Relaxed crystal structures

Ta5N6 (C2/m), relaxed in r2SCAN:
{"group": "C2/m", "cell": {"a": 5.252, "b": 9.255, "c": 5.286, "beta": 108.42}, "sites": [["Ta", "4g", 0, 0.3359, 0], ["Ta", "2d", 0, 0.5, 0.5], ["Ta", "4h", 0, 0.1481, 0.5], ["N", "4i", 0.2472, 0, 0.7758], ["N", "8j", 0.2436, 0.3266, 0.7393]]}

Ta7N9 (C2/m), relaxed in r2SCAN:
{"group": "C2/m", "cell": {"a": 9.667, "b": 4.265, "c": 9.14, "beta": 108.51}, "sites": [["Ta", "2a", 0, 0, 0], ["Ta", "4i", 0.3393, 0, 0.1118], ["Ta", "4i", 0.0055, 0, 0.3196], ["Ta", "4i", 0.3208, 0, 0.4416], ["N", "2b", 0, 0.5, 0], ["N", "4i", 0.8269, 0, 0.108], ["N", "4i", 0.1693, 0, 0.2207], ["N", "4i", 0.4988, 0, 0.3386], ["N", "4i", 0.8427, 0, 0.4445]]}

Ta7N9 (P321), relaxed in r2SCAN:
{"group": "P321", "cell": {"a": 5.201, "c": 7.666}, "sites": [["Ta", "3e", 0.3386, 0, 0], ["Ta", "2c", 0, 0, 0.3222], ["Ta", "2d", "1/3", "2/3", 0.3616], ["N", "6g", 0.6621, -0.0083, 0.1742], ["N", "3f", 0.324, 0, 0.5]]}

Ta7N9 (Immm), relaxed in r2SCAN:
{"group": "Immm", "cell": {"a": 9.243, "b": 9.252, "c": 4.26}, "sites": [["Ta", "2a", 0, 0, 0], ["Ta", "4g", 0, 0.3479, 0], ["Ta", "8n", 0.3196, 0.3292, 0], ["N", "2c", 0.5, 0.5, 0], ["N", "4f", 0.1657, 0.5, 0], ["N", "4h", 0, 0.3099, 0.5], ["N", "8n", 0.1611, 0.1663, 0]]}

Ta7N9 (P321), relaxed in r2SCAN:
{"group": "P321", "cell": {"a": 5.121, "c": 8.081}, "sites": [["Ta", "1a", 0, 0, 0], ["Ta", "2d", "1/3", "2/3", -0.0166], ["Ta", "2c", 0, 0, 0.335], ["Ta", "2d", "1/3", "2/3", 0.3517], ["N", "6g", 0.3116, -0.0355, 0.1658], ["N", "3f", 0.3104, 0, 0.5]]}
